Relaxed structures from a DFT study of interstitial H in amorphous In-Ga-Zn oxide (In:Ga:Zn = 2:1:3)

They can include metastable forms and reference structures, such as a clean host or a free molecule. Learned potentials proposed many of the starting structures, and made any amorphous part.

A periodic cell (Ga12HIn24O90Zn36, charge +1), relaxed in HSE06:
163
Lattice="12.5601 0 0 0 12.5601 0 0 0 12.5601" pbc="T T T"
O 3.102 0.523 0.054
O 12.527 1.37 0.243
Zn 10.959 5.344 0.234
Zn 2.878 8.409 0.235
O 5.643 2.209 0.323
O 0.907 11.021 0.27
In 8.661 2.692 0.377
In 9.224 9.716 0.394
O 9.046 5.101 0.451
Ga 6.118 0.479 0.587
In 3.58 2.503 0.923
O 10.234 11.653 1.043
O 7.79 0.828 1.136
Zn 12.392 7.849 1.115
O 7.152 9.95 1.18
O 10.27 1.753 1.347
O 1.54 3.18 1.407
In 3.076 11.285 1.465
O 3.793 4.968 1.608
O 12.089 5.963 1.592
O 6.756 6.553 1.709
O 1.763 7.593 1.658
Zn 12.143 11.24 1.718
In 1.698 5.414 1.756
O 5.247 11.964 1.801
Ga 8.102 5.351 2.05
Ga 9.146 0.238 2.197
O 9.36 8.756 2.235
In 12.479 2.059 2.328
O 8.008 3.503 2.3
Zn 7.446 8.244 2.301
O 12.306 9.4 2.372
Zn 5.141 5.92 2.653
O 3.367 9.634 2.814
Ga 6.413 10.868 2.84
O 2.627 0.029 2.947
O 4.458 2.399 2.905
O 12.3 0.104 2.989
Zn 6.292 3.211 3.252
Zn 11.108 5.667 3.263
O 9.193 6.077 3.293
O 8.077 11.566 3.317
Zn 4.414 0.498 3.415
O 11.457 3.663 3.42
Ga 10.792 8.879 3.352
In 1.53 9.014 3.5
Zn 9.539 3.037 3.693
O 6.463 9.209 3.731
O 9.488 1.066 3.845
Zn 2.956 3.208 3.902
O 1.757 4.839 3.877
O 6.354 5.016 4.09
O 11.541 7.392 4.069
Zn 4.568 8.824 4.114
O 1.293 2.116 4.195
O 4.294 6.845 4.188
Zn 10.865 12.34 4.273
O 10.56 10.366 4.434
O 5.552 11.885 4.385
In 1.335 12.54 4.616
Zn 8.662 10.105 4.651
O 6.963 2.256 4.805
Zn 2.545 6.27 4.818
O 1.041 10.509 4.817
In 7.421 0.214 5.07
In 0.27 3.656 5.129
In 8.288 6.167 5.133
O 9.176 4.158 5.309
O 1.718 7.911 5.354
O 3.985 3.505 5.617
O 8.646 8.342 5.551
In 5.129 5.484 5.734
Zn 12.381 7.404 5.766
Zn 5.415 2.361 5.949
Zn 12.011 10.437 5.913
O 11.933 12.411 5.88
O 4.659 9.408 6.066
O 7.645 10.924 6.141
O 2.838 0.203 6.155
O 12.347 5.492 6.192
Zn 4.698 11.676 6.225
Zn 8.215 2.75 6.283
O 6.672 6.741 6.427
In 6.737 8.932 6.384
O 11.474 2.761 6.487
O 8.785 0.905 6.578
O 5.845 0.741 6.723
Zn 10.667 1.02 6.72
Zn 2.935 2.133 6.772
O 3.287 6.203 6.835
O 11.589 8.795 6.895
In 10.476 4.5 7.031
O 1.452 3.351 7.057
O 9.318 6.211 7.104
In 3.037 8.431 7.068
Zn 9.765 8.134 7.189
O 5.744 4.558 7.72
In 1.257 5.351 7.747
Zn 8.238 11.888 7.743
O 8.579 3.587 8.028
O 1.857 9.958 7.988
In 7.625 5.534 8.245
In 2.429 12.099 8.199
O 4.555 11.536 8.332
In 0.111 2.414 8.429
Zn 4.127 5.18 8.41
Zn 0.22 8.908 8.421
O 7.145 9.443 8.376
O 10.113 11.448 8.438
O 0.465 0.317 8.456
Zn 5.464 0.785 8.638
O 3.377 1.516 8.567
O 11.898 4.433 8.733
O 1.123 7.193 8.689
O 10.687 1.611 8.864
H 5.761 3.276 8.884
O 3.977 8.505 8.986
Zn 5.382 9.977 8.999
O 7.487 0.412 9.188
O 9.513 8.433 9.177
Ga 11.414 12.501 9.26
O 2.571 4.856 9.375
In 8.693 2.132 9.575
O 5.662 2.59 9.582
O 6.801 6.806 9.681
Ga 10.086 10.115 9.653
Zn 2.997 2.863 9.887
O 9.213 5.506 9.937
Zn 2.575 9.578 9.886
O 11.896 9.819 9.876
Ga 7.676 8.523 9.973
Ga 10.912 4.915 10.189
O 2.46 11.552 10.296
O 1.154 2.205 10.378
Zn 5.01 7.482 10.354
In 1.515 6.599 10.667
O 6.047 9.144 10.741
Zn 10.341 7.641 10.892
Zn 7.898 12.162 10.903
O 11.737 6.369 11.039
O 8.877 10.487 11.002
O 11.742 12.158 11.039
O 7.761 3.256 11.168
Ga 5.807 3.264 11.336
O 1.46 8.691 11.272
Zn 4.077 11.879 11.283
O 9.287 1.028 11.37
In 1.238 0.245 11.526
In 7.777 5.816 11.471
O 3.545 7.02 11.509
O 3.784 3.392 11.569
O 11.148 3.753 11.623
O 8.524 7.864 11.646
Ga 0.044 9.887 11.593
O 5.996 12.018 11.604
O 5.874 5.083 11.678
In 0.597 3.332 12.006
O 1.503 5.195 12.165
Zn 3.978 5.29 12.234
Ga 10.79 0.601 12.394
O 11.228 8.887 12.385
Zn 5.829 10.008 12.403
O 3.864 10.096 12.49

A periodic cell (Ga12HIn24O90Zn36, charge +1), relaxed in r2SCAN:
163
Lattice="12.5601 0 0 0 12.5601 0 0 0 12.5601" pbc="T T T"
O 3.133 0.608 0.044
O 12.528 1.409 0.165
In 8.52 2.64 0.313
O 0.924 11.068 0.315
O 5.624 2.25 0.448
Zn 2.913 8.329 0.408
In 9.182 9.771 0.427
O 8.793 4.891 0.504
Zn 10.685 5.083 0.47
Ga 6.069 0.49 0.651
O 7.815 0.705 1.039
In 3.526 2.583 1.009
Zn 12.281 7.835 1.058
O 10.254 11.668 1.077
O 7.089 9.945 1.158
O 10.244 1.789 1.323
In 3.063 11.295 1.269
O 1.426 3.245 1.371
O 3.683 4.893 1.447
O 6.693 6.549 1.392
O 11.926 5.974 1.551
In 1.606 5.391 1.734
O 1.654 7.536 1.677
Zn 12.139 11.182 1.785
O 5.218 11.917 1.82
Ga 9.153 0.273 2.218
In 12.409 2.078 2.248
Ga 7.751 5.184 2.213
Zn 7.409 8.177 2.218
O 7.942 3.306 2.34
Zn 4.999 5.947 2.323
O 9.291 8.791 2.267
O 12.224 9.301 2.41
O 3.382 9.556 2.605
Ga 6.445 10.843 2.821
O 2.568 12.536 2.814
O 12.259 0.131 2.958
O 4.378 2.315 2.977
Zn 10.94 5.674 3.231
O 9.002 6.092 3.17
Zn 6.18 3.035 3.277
Zn 4.303 0.395 3.433
O 11.419 3.707 3.352
Ga 10.701 8.878 3.42
In 1.557 9.004 3.431
O 8.043 11.644 3.354
Zn 9.502 3.066 3.628
O 6.239 4.979 3.588
O 6.463 9.173 3.718
O 9.515 1.111 3.86
O 1.769 4.834 3.872
O 4.213 6.849 3.927
Zn 4.548 8.791 3.979
Zn 2.995 3.217 4.063
O 1.306 2.132 4.158
O 11.12 7.309 4.285
Zn 10.872 12.382 4.302
O 5.535 11.895 4.421
In 1.325 0.002 4.516
O 10.596 10.418 4.459
Zn 8.709 10.306 4.737
O 1.018 10.527 4.666
Zn 2.532 6.286 4.812
O 7.116 2.462 4.902
In 0.246 3.689 5.045
In 7.284 0.364 5.151
In 8.64 6.418 5.174
O 9.383 4.32 5.278
O 1.66 7.906 5.288
In 5.21 5.607 5.388
O 4.212 3.59 5.6
O 8.761 8.533 5.65
Zn 12.36 7.439 5.749
Zn 12.142 10.445 5.943
O 12.007 12.421 5.872
O 2.969 12.541 5.928
O 4.603 9.311 5.972
O 6.745 6.8 6.055
Zn 4.591 11.337 6.074
Zn 8.589 2.794 6.21
O 12.43 5.528 6.21
O 7.543 11.03 6.152
In 6.727 8.939 6.274
Zn 3.845 1.656 6.411
Zn 5.997 3.045 6.431
O 11.53 2.769 6.489
O 8.836 0.911 6.596
Zn 10.743 0.994 6.746
O 5.739 1.175 6.74
O 3.43 6.273 6.73
O 11.656 8.832 6.93
O 1.482 3.465 6.969
In 10.628 4.595 7.078
O 9.396 6.305 7.227
In 2.978 8.441 7.166
H 2.243 2.873 7.285
Zn 9.83 8.271 7.294
O 6.005 4.606 7.571
O 1.79 10.102 7.681
Zn 8.342 11.816 7.729
In 1.358 5.421 7.772
O 8.784 3.6 8.025
O 2.893 1.737 8.093
O 4.643 11.604 8.104
In 2.433 12.096 8.075
Zn 4.296 5.073 8.178
O 7.115 9.402 8.294
In 0.206 2.362 8.395
In 7.8 5.481 8.427
Zn 0.341 9.054 8.436
O 10.149 11.379 8.417
O 0.477 0.241 8.454
Zn 5.739 0.672 8.596
O 1.342 7.332 8.587
O 10.767 1.543 8.835
O 11.998 4.434 8.785
Zn 5.406 10.073 8.947
O 3.912 8.738 9.09
O 7.604 0.356 9.164
O 2.794 4.799 9.228
O 9.471 8.454 9.238
Ga 11.457 12.417 9.266
In 8.816 2.095 9.531
Zn 3.114 2.788 9.746
O 6.764 6.82 9.694
Ga 10.092 10.115 9.725
Ga 7.645 8.535 9.94
O 11.912 9.837 9.863
O 4.997 1.806 10.009
O 9.192 5.5 10.134
Ga 10.978 5.025 10.22
O 2.679 11.781 10.237
O 1.204 2.2 10.313
Zn 4.962 7.561 10.308
Zn 2.973 9.827 10.484
In 1.462 6.817 10.659
O 6.064 9.22 10.693
O 11.829 6.576 10.751
Zn 4.251 0.234 10.967
O 7.564 2.987 11.007
Zn 10.279 7.617 10.974
O 8.883 10.558 11.037
Zn 7.902 12.241 10.997
O 11.773 12.083 11.066
Ga 5.665 3.067 11.28
O 9.368 1.057 11.351
O 1.463 8.817 11.355
In 1.28 0.279 11.492
O 5.748 4.926 11.487
O 3.543 7.075 11.511
O 3.587 3.335 11.592
O 11.199 3.857 11.642
Ga 0.008 9.973 11.603
O 6.01 12.073 11.628
In 7.558 5.936 11.672
O 8.479 7.897 11.693
In 0.682 3.396 11.902
Zn 3.819 5.232 12.01
O 1.481 5.311 12.087
Zn 5.775 10.137 12.332
Ga 10.822 0.602 12.41
O 11.186 8.948 12.38
O 3.815 9.97 12.363

A periodic cell (Ga12HIn24O90Zn36, charge +1), relaxed in HSE06:
163
Lattice="12.5601 0 0 0 12.5601 0 0 0 12.5601" pbc="T T T"
O 3.122 0.608 0.06
O 12.529 1.41 0.171
In 8.526 2.648 0.317
O 0.926 11.07 0.309
O 5.608 2.235 0.449
Zn 2.908 8.328 0.415
In 9.193 9.789 0.435
O 8.795 4.898 0.501
Zn 10.69 5.078 0.46
Ga 6.079 0.488 0.649
O 7.817 0.724 1.04
In 3.524 2.591 1.006
Zn 12.281 7.833 1.073
O 10.255 11.686 1.085
O 7.107 9.967 1.151
O 10.247 1.812 1.302
In 3.07 11.291 1.273
O 1.422 3.245 1.368
O 3.67 4.895 1.444
O 6.7 6.556 1.405
O 11.923 5.968 1.552
In 1.603 5.388 1.728
O 1.648 7.525 1.684
Zn 12.149 11.193 1.783
O 5.229 11.92 1.82
Ga 9.153 0.294 2.216
In 12.411 2.084 2.25
Ga 7.757 5.193 2.213
Zn 7.408 8.197 2.205
O 7.951 3.319 2.331
Zn 5.002 5.939 2.312
O 9.299 8.793 2.256
O 12.225 9.308 2.412
O 3.36 9.546 2.6
Ga 6.458 10.86 2.818
O 2.575 12.498 2.829
O 12.28 0.146 2.95
O 4.372 2.32 2.969
Zn 10.95 5.68 3.236
O 9.007 6.076 3.19
Zn 6.192 3.03 3.271
Zn 4.305 0.401 3.417
O 11.441 3.704 3.361
Ga 10.701 8.882 3.416
In 1.546 9.012 3.432
O 8.035 11.676 3.371
Zn 9.517 3.072 3.619
O 6.233 4.967 3.574
O 6.454 9.195 3.7
O 9.561 1.123 3.832
O 1.76 4.839 3.87
O 4.209 6.846 3.913
Zn 4.547 8.79 3.971
Zn 2.996 3.231 4.059
O 1.317 2.13 4.175
O 11.137 7.32 4.275
Zn 10.89 12.379 4.287
O 5.526 11.907 4.429
In 1.329 0 4.518
O 10.581 10.418 4.45
Zn 8.701 10.313 4.748
O 1.005 10.533 4.655
Zn 2.528 6.295 4.806
O 7.118 2.438 4.898
In 0.256 3.68 5.053
In 7.254 0.353 5.173
In 8.63 6.409 5.179
O 9.385 4.316 5.286
O 1.659 7.917 5.276
In 5.208 5.616 5.353
O 4.211 3.618 5.6
O 8.755 8.523 5.647
Zn 12.367 7.43 5.747
Zn 12.129 10.441 5.928
O 12.008 12.419 5.862
O 2.952 12.533 5.944
O 6.729 6.815 5.981
O 4.603 9.307 5.972
Zn 4.57 11.33 6.076
Zn 8.599 2.778 6.202
O 12.438 5.518 6.222
O 7.537 11.025 6.168
In 6.724 8.929 6.26
Zn 3.839 1.639 6.44
Zn 5.986 3.054 6.403
O 11.535 2.78 6.494
O 8.855 0.892 6.553
Zn 10.765 1.002 6.748
O 3.427 6.299 6.716
O 5.735 1.192 6.751
O 11.655 8.825 6.93
O 1.472 3.454 6.995
In 10.626 4.592 7.072
O 9.375 6.286 7.228
In 2.984 8.443 7.169
H 2.227 2.864 7.31
Zn 9.825 8.259 7.292
O 6.031 4.621 7.54
O 1.802 10.089 7.702
Zn 8.375 11.85 7.716
In 1.346 5.408 7.796
O 8.785 3.577 8.026
O 2.883 1.725 8.105
Zn 4.297 5.077 8.109
O 4.637 11.606 8.115
In 2.423 12.093 8.089
O 7.082 9.33 8.275
O 0.47 0.253 8.446
In 0.197 2.366 8.412
In 7.806 5.446 8.442
Zn 0.337 9.042 8.438
O 10.157 11.386 8.439
Zn 5.737 0.674 8.604
O 1.33 7.304 8.617
O 10.767 1.546 8.837
O 11.983 4.437 8.781
Zn 5.404 10.054 8.924
O 3.902 8.738 9.094
O 7.614 0.371 9.156
O 2.819 4.776 9.19
O 9.461 8.471 9.237
Ga 11.462 12.428 9.276
In 8.822 2.098 9.543
Zn 3.111 2.796 9.748
O 6.761 6.784 9.697
Ga 10.091 10.121 9.737
Ga 7.634 8.493 9.922
O 11.906 9.827 9.875
O 4.996 1.809 10.021
O 9.185 5.467 10.131
Ga 10.975 5.026 10.219
O 2.666 11.789 10.247
O 1.195 2.202 10.323
Zn 4.954 7.57 10.314
Zn 2.964 9.831 10.495
In 1.442 6.826 10.684
O 6.075 9.211 10.685
O 11.811 6.573 10.765
Zn 4.241 0.246 10.984
O 7.567 2.965 11.022
Zn 10.281 7.641 10.977
Zn 7.91 12.247 10.988
O 8.91 10.575 11.062
O 11.785 12.092 11.066
O 9.379 1.059 11.345
Ga 5.667 3.061 11.293
O 1.455 8.817 11.366
In 1.28 0.282 11.51
O 5.769 4.914 11.515
O 3.531 7.071 11.513
O 3.591 3.335 11.6
O 11.214 3.861 11.634
Ga 0.004 9.976 11.608
O 6.014 12.079 11.628
In 7.568 5.928 11.669
O 8.471 7.883 11.676
In 0.68 3.394 11.907
Zn 3.831 5.231 12.011
O 1.467 5.306 12.081
Zn 5.787 10.143 12.317
Ga 10.824 0.611 12.412
O 11.185 8.956 12.387
O 3.82 9.972 12.374

A periodic cell (Ga12HIn24O90Zn36, charge +1), relaxed in r2SCAN:
163
Lattice="12.5601 0 0 0 12.5601 0 0 0 12.5601" pbc="T T T"
O 3.127 0.559 0.072
O 0.026 1.447 0.127
O 0.937 11.05 0.274
In 8.613 2.656 0.353
Zn 2.908 8.274 0.386
In 9.219 9.744 0.408
O 5.591 2.24 0.453
O 8.875 4.891 0.531
Zn 10.79 5.04 0.469
Ga 6.096 0.488 0.671
In 3.503 2.522 1.032
O 10.281 11.664 1.036
O 7.829 0.757 1.068
Zn 12.333 7.844 1.072
O 7.112 9.925 1.171
O 10.304 1.764 1.327
In 3.059 11.285 1.328
O 1.436 3.259 1.436
O 6.761 6.54 1.353
O 3.709 4.908 1.524
O 11.932 6.003 1.585
O 1.691 7.579 1.725
In 1.607 5.427 1.757
Zn 12.174 11.225 1.751
O 5.234 11.911 1.823
Ga 9.181 0.236 2.193
In 12.392 2.112 2.222
Ga 7.828 5.195 2.231
Zn 7.452 8.176 2.229
Zn 5.042 6.001 2.334
O 9.332 8.801 2.263
O 7.981 3.315 2.365
O 12.277 9.363 2.388
O 3.409 9.629 2.7
Ga 6.444 10.813 2.828
O 2.596 0.004 2.876
O 12.276 0.162 2.954
O 4.399 2.314 2.965
Zn 6.189 3.096 3.24
O 9.028 6.131 3.227
Zn 10.96 5.702 3.257
O 8.077 11.583 3.311
Zn 4.357 0.403 3.436
O 11.379 3.713 3.387
Ga 10.764 8.898 3.387
In 1.576 9.035 3.467
O 6.325 5.049 3.582
Zn 9.491 3.04 3.729
O 6.494 9.148 3.731
O 9.479 1.066 3.866
Zn 2.965 3.292 3.912
O 1.721 4.884 3.873
O 4.245 6.914 3.924
Zn 4.555 8.878 4.091
O 1.34 2.162 4.208
O 11.249 7.355 4.224
Zn 10.887 12.344 4.279
O 5.564 11.876 4.41
O 10.601 10.401 4.466
In 1.327 0.049 4.563
Zn 8.705 10.192 4.692
O 1.056 10.576 4.714
Zn 2.562 6.295 4.808
O 6.93 2.379 4.892
In 7.426 0.31 5.064
In 0.238 3.709 5.065
In 8.53 6.355 5.215
O 9.182 4.253 5.321
O 1.682 7.91 5.292
O 4.188 3.787 5.396
In 5.224 5.646 5.357
O 8.71 8.459 5.656
Zn 12.381 7.449 5.758
O 11.977 12.428 5.881
Zn 12.153 10.444 5.964
Zn 5.326 2.463 6.089
O 4.631 9.384 6.061
O 7.622 10.992 6.133
O 2.837 0.291 6.21
O 12.308 5.529 6.192
O 6.712 6.736 6.238
Zn 4.786 11.702 6.231
Zn 8.199 2.844 6.322
In 6.715 8.95 6.343
O 11.469 2.756 6.43
O 8.781 0.979 6.621
O 5.877 0.813 6.731
Zn 10.665 1.016 6.668
Zn 2.839 2.148 6.689
O 3.487 6.246 6.688
O 11.616 8.829 6.92
O 1.43 3.404 6.97
In 10.508 4.514 7.033
O 9.381 6.282 7.244
In 2.999 8.371 7.175
Zn 9.813 8.243 7.284
O 1.702 9.979 7.606
Zn 8.309 11.86 7.727
In 1.136 5.366 7.803
O 6.001 4.632 7.913
O 4.006 2.838 8.031
Zn 3.969 4.828 7.989
O 8.706 3.602 8.084
In 2.397 11.821 8.094
H 5.961 3.735 8.279
O 4.567 11.648 8.256
O 0.581 0.262 8.408
In 0.145 2.382 8.361
O 7.124 9.443 8.352
O 10.156 11.393 8.397
In 7.848 5.559 8.538
O 1.358 7.332 8.461
Zn 0.277 8.938 8.453
Zn 5.689 0.801 8.636
O 11.886 4.387 8.733
O 10.798 1.504 8.803
Zn 5.404 10.086 8.984
O 3.914 8.74 9.114
O 7.583 0.383 9.191
O 9.488 8.459 9.24
Ga 11.535 12.381 9.191
O 2.521 4.992 9.362
In 8.875 2.056 9.531
Ga 10.118 10.124 9.698
Zn 3.181 2.901 9.807
O 6.824 6.865 9.832
O 11.956 9.907 9.842
Ga 7.684 8.611 10.026
O 5.003 1.766 10.204
O 1.304 2.186 10.184
Ga 11.026 5.035 10.234
O 9.24 5.536 10.218
Zn 5.001 7.56 10.31
O 2.667 11.734 10.256
O 11.906 6.619 10.546
Zn 3.012 9.782 10.549
In 1.6 6.717 10.556
O 6.061 9.248 10.732
Zn 10.323 7.58 10.944
Zn 4.261 0.134 11.029
O 7.68 3.007 11.032
O 8.875 10.527 11.003
O 11.809 12.145 11.009
Zn 7.915 12.224 10.994
Ga 5.844 3.014 11.32
O 1.501 8.735 11.319
O 9.386 1.044 11.366
In 1.291 0.279 11.469
O 5.76 4.839 11.543
O 3.626 7.035 11.54
O 11.353 3.867 11.631
Ga 0.069 9.9 11.586
O 3.239 3.383 11.701
O 8.545 7.924 11.741
O 6.043 12.045 11.669
In 7.572 5.967 11.758
In 0.906 3.432 11.856
Zn 3.88 5.206 12.105
O 1.395 5.433 12.184
Ga 10.883 0.616 12.368
O 11.23 8.912 12.356
O 3.81 9.948 12.418
Zn 5.769 10.119 12.389

A periodic cell (Ga12HIn24O90Zn36, charge +1), relaxed in HSE06:
163
Lattice="12.5601 0 0 0 12.5601 0 0 0 12.5601" pbc="T T T"
O 3.104 0.564 0.071
O 12.547 1.446 0.069
In 8.563 2.675 0.35
O 0.924 11.065 0.268
O 5.561 2.219 0.412
Zn 2.903 8.269 0.401
In 9.228 9.749 0.404
O 8.87 4.894 0.52
Zn 10.785 5.042 0.456
Ga 6.092 0.487 0.649
In 3.493 2.517 1.029
O 7.818 0.774 1.054
Zn 12.336 7.834 1.083
O 10.288 11.702 1.057
O 10.273 1.809 1.25
O 7.131 9.976 1.156
O 6.782 6.558 1.337
In 3.066 11.298 1.335
O 1.402 3.228 1.456
O 3.696 4.902 1.53
O 11.938 5.981 1.583
O 1.686 7.554 1.742
In 1.604 5.404 1.76
Zn 12.198 11.278 1.773
O 5.235 11.925 1.809
In 12.247 2.15 2.083
Ga 9.148 0.25 2.192
Ga 7.849 5.22 2.229
Zn 7.432 8.217 2.193
O 9.331 8.807 2.247
Zn 5.053 6.002 2.306
O 7.989 3.337 2.369
O 12.277 9.388 2.362
O 3.369 9.647 2.706
Ga 6.441 10.843 2.829
O 2.608 0.022 2.875
O 4.43 2.342 2.936
O 12.355 0.272 2.956
O 9.073 6.099 3.248
Zn 6.213 3.14 3.314
Zn 11.005 5.703 3.274
O 8.044 11.646 3.341
Zn 4.371 0.44 3.419
O 11.457 3.681 3.419
Ga 10.768 8.919 3.362
In 1.556 9.02 3.459
O 6.363 5.103 3.557
Zn 9.508 3.054 3.732
O 6.482 9.17 3.694
O 9.56 1.095 3.799
Zn 3.096 3.378 3.939
O 1.739 4.863 3.878
O 4.248 6.939 3.884
Zn 4.549 8.909 4.085
O 11.29 7.388 4.189
Zn 10.935 12.375 4.246
O 10.582 10.429 4.42
O 5.525 11.861 4.404
In 1.376 0.021 4.571
O 1.708 2.151 4.698
Zn 8.699 10.217 4.698
O 0.996 10.573 4.655
Zn 2.579 6.301 4.809
O 6.899 2.369 4.944
In 7.325 0.298 5.117
In 0.31 3.678 5.099
In 8.552 6.355 5.217
O 9.186 4.247 5.321
In 5.264 5.745 5.314
O 1.685 7.912 5.274
O 4.321 3.908 5.382
O 8.71 8.457 5.649
Zn 12.393 7.44 5.748
Zn 12.114 10.444 5.928
O 11.989 12.429 5.864
O 4.652 9.349 6.073
O 7.614 10.974 6.145
O 12.306 5.519 6.19
Zn 4.702 11.71 6.24
O 2.842 0.117 6.257
Zn 5.308 2.526 6.251
Zn 8.209 2.824 6.315
O 6.754 6.725 6.263
O 11.482 2.758 6.409
In 6.729 8.948 6.363
Zn 2.679 2.073 6.54
O 8.793 0.95 6.562
Zn 10.679 1.026 6.647
O 5.844 0.783 6.724
O 3.524 6.291 6.661
O 11.615 8.824 6.907
In 10.51 4.5 7.01
O 1.387 3.446 7.089
O 9.378 6.26 7.244
In 3.021 8.352 7.195
Zn 9.814 8.226 7.287
O 1.728 9.937 7.627
Zn 8.345 11.874 7.707
Zn 3.909 4.749 7.835
O 3.922 2.753 7.877
In 1.055 5.364 7.876
O 5.984 4.566 7.983
O 8.711 3.583 8.076
In 2.386 11.782 8.135
O 4.564 11.626 8.322
O 0.578 0.261 8.413
In 0.126 2.38 8.394
Zn 0.274 8.93 8.442
O 7.119 9.398 8.362
O 10.167 11.377 8.401
H 5.944 3.728 8.456
In 7.837 5.529 8.527
O 1.349 7.308 8.499
Zn 5.684 0.745 8.633
O 11.827 4.378 8.738
O 10.785 1.498 8.787
Zn 5.411 10.056 8.996
O 3.909 8.725 9.137
O 7.59 0.391 9.167
O 9.493 8.466 9.243
Ga 11.53 12.384 9.177
O 2.544 4.972 9.338
In 8.865 2.058 9.528
Zn 3.157 2.929 9.742
Ga 10.125 10.124 9.713
O 6.829 6.836 9.829
O 11.954 9.873 9.86
Ga 7.684 8.57 10.021
O 4.966 1.819 10.144
O 1.298 2.184 10.188
Ga 10.995 5.031 10.242
O 9.211 5.503 10.214
Zn 5.001 7.54 10.312
O 2.641 11.726 10.277
O 11.901 6.595 10.562
In 1.614 6.712 10.575
Zn 3.01 9.773 10.578
O 6.078 9.218 10.746
Zn 10.342 7.602 10.941
Zn 4.235 0.183 11.015
O 7.658 2.984 11.028
O 8.906 10.545 11.026
O 11.793 12.133 10.989
Zn 7.904 12.216 10.965
O 9.362 1.037 11.334
Ga 5.822 3.018 11.305
O 1.496 8.72 11.35
In 1.273 0.271 11.469
O 11.377 3.878 11.63
O 5.769 4.837 11.564
O 3.62 7.025 11.551
Ga 0.068 9.892 11.599
O 6.023 12.065 11.639
O 3.224 3.369 11.699
O 8.553 7.917 11.729
In 0.923 3.433 11.842
In 7.576 5.968 11.752
Zn 3.877 5.189 12.104
O 1.403 5.421 12.188
Ga 10.845 0.603 12.323
O 11.227 8.908 12.363
O 3.81 9.948 12.444
Zn 5.772 10.137 12.373

A periodic cell (Ga12HIn24O90Zn36, charge -1), relaxed in r2SCAN:
163
Lattice="12.5601 0 0 0 12.5601 0 0 0 12.5601" pbc="T T T"
O 3.156 0.617 0.042
O 12.513 1.385 0.254
O 0.902 11.037 0.316
O 5.707 2.213 0.386
In 8.45 2.59 0.386
In 9.162 9.667 0.398
Zn 10.676 5.015 0.503
Zn 2.883 8.331 0.455
Ga 6.061 0.425 0.605
O 8.794 4.833 0.556
In 3.587 2.58 0.964
Zn 12.266 7.789 1.038
O 7.789 0.639 1.074
O 7.059 9.903 1.138
O 10.234 11.617 1.067
In 3.083 11.301 1.302
O 10.198 1.752 1.361
O 1.505 3.206 1.416
O 3.742 4.91 1.508
O 6.656 6.543 1.522
O 11.922 5.944 1.551
In 1.64 5.391 1.722
O 1.631 7.534 1.722
Zn 12.116 11.166 1.794
O 5.212 11.899 1.813
Ga 9.155 0.206 2.232
Ga 7.72 5.168 2.238
Zn 7.372 8.169 2.249
In 12.431 2.063 2.297
O 9.27 8.745 2.265
O 7.905 3.285 2.392
O 12.201 9.273 2.39
Zn 5.008 5.975 2.471
O 3.391 9.542 2.62
O 2.59 0 2.822
Ga 6.426 10.82 2.825
O 4.398 2.31 2.912
O 12.236 0.104 2.975
O 9.039 6.026 3.143
Zn 10.972 5.65 3.233
O 8.05 11.571 3.342
Zn 4.332 0.423 3.439
Zn 6.152 3.055 3.355
O 11.4 3.683 3.357
Ga 10.688 8.881 3.415
In 1.54 8.996 3.413
Zn 9.488 3.031 3.682
O 6.247 4.974 3.712
O 6.44 9.171 3.747
O 1.748 4.878 3.833
O 9.486 1.046 3.888
Zn 2.949 3.237 3.892
O 1.267 2.149 4.092
O 4.251 6.869 4.053
Zn 4.514 8.841 4.081
O 11.04 7.299 4.309
O 5.56 11.912 4.407
Zn 10.887 12.317 4.357
In 1.34 0.033 4.517
O 10.595 10.391 4.458
O 1.065 10.557 4.614
Zn 2.536 6.298 4.82
Zn 8.729 10.286 4.773
O 7.057 2.417 4.948
In 7.39 0.34 5.109
In 0.256 3.72 5.056
In 8.748 6.442 5.12
O 9.357 4.287 5.31
O 1.61 7.915 5.262
O 4.128 3.54 5.449
In 5.18 5.535 5.537
O 8.707 8.527 5.673
Zn 12.311 7.456 5.767
O 12.054 12.418 5.89
O 2.898 0.255 5.998
O 4.604 9.313 6.045
Zn 8.487 2.797 6.248
O 12.392 5.561 6.196
O 6.842 6.693 6.188
Zn 12.473 10.49 6.163
O 7.588 11.03 6.186
Zn 4.702 11.857 6.197
In 6.694 8.951 6.311
Zn 5.7 2.785 6.408
Zn 3.067 2.221 6.529
O 11.561 2.766 6.476
O 8.903 0.931 6.6
O 5.839 0.934 6.73
O 3.376 6.29 6.735
Zn 10.811 1.025 6.783
O 1.55 3.477 6.782
O 11.656 8.855 6.954
In 10.666 4.548 7.129
In 2.903 8.509 7.129
O 9.5 6.307 7.166
Zn 9.839 8.284 7.285
O 5.804 4.479 7.449
O 1.584 10.179 7.52
In 1.447 5.393 7.655
Zn 8.355 11.906 7.736
In 7.659 5.452 7.895
O 8.76 3.644 8.029
In 2.409 12.099 8.108
O 4.588 11.655 8.216
O 2.78 1.686 8.34
In 0.478 2.366 8.337
O 7.066 9.395 8.346
O 0.433 0.243 8.454
Zn 4.353 5.629 8.55
O 1.397 7.349 8.509
Zn 0.31 8.961 8.51
O 10.133 11.461 8.499
Zn 5.744 0.725 8.62
O 12.125 4.374 8.759
O 10.798 1.666 8.866
Zn 5.353 10.057 8.941
O 3.697 8.991 9.092
O 7.625 0.431 9.191
O 9.494 8.504 9.212
O 2.662 4.878 9.309
Ga 11.421 12.546 9.318
H 6.173 6.616 9.421
O 7.183 6.68 9.507
In 8.863 2.157 9.57
Ga 10.127 10.144 9.745
Zn 3.1 2.921 9.802
O 11.943 9.877 9.896
O 5.038 1.839 10.031
Ga 7.676 8.58 9.99
Zn 4.613 7.563 10.106
Ga 11.214 4.982 10.24
O 9.487 5.564 10.197
O 2.615 11.805 10.275
O 1.214 2.177 10.418
In 1.577 6.694 10.596
Zn 2.875 9.898 10.603
O 11.993 6.605 10.657
O 5.971 8.988 10.679
Zn 10.285 7.472 10.818
Zn 4.226 0.259 10.922
O 7.651 3.12 11.024
O 8.794 10.477 11.003
Zn 7.901 12.222 10.975
O 11.724 12.142 11.091
Ga 5.717 3.11 11.257
O 9.322 1.046 11.39
O 1.453 8.74 11.387
In 1.244 0.278 11.535
O 5.864 4.971 11.485
In 7.787 5.728 11.488
O 3.7 3.437 11.607
O 3.506 7.084 11.619
Ga 0.013 9.88 11.641
O 5.989 11.999 11.585
O 11.267 3.828 11.687
O 8.486 7.829 11.652
In 0.72 3.371 11.983
Zn 4.019 5.315 12.124
O 1.468 5.289 12.152
Zn 5.761 10.026 12.278
O 11.155 8.879 12.358
O 3.797 9.976 12.398
Ga 10.795 0.603 12.45
